Relaxed crystal structures

AlMo4S8 (F-43m), relaxed in PBEsol:
{"group": "F-43m", "cell": {"a": 9.662}, "sites": [["Al", "4a", 0, 0, 0], ["Mo", "16e", 0.3973, 0.3973, 0.3973], ["S", "16e", 0.1354, 0.1354, 0.1354], ["S", "16e", 0.6348, 0.6348, 0.6348]]}
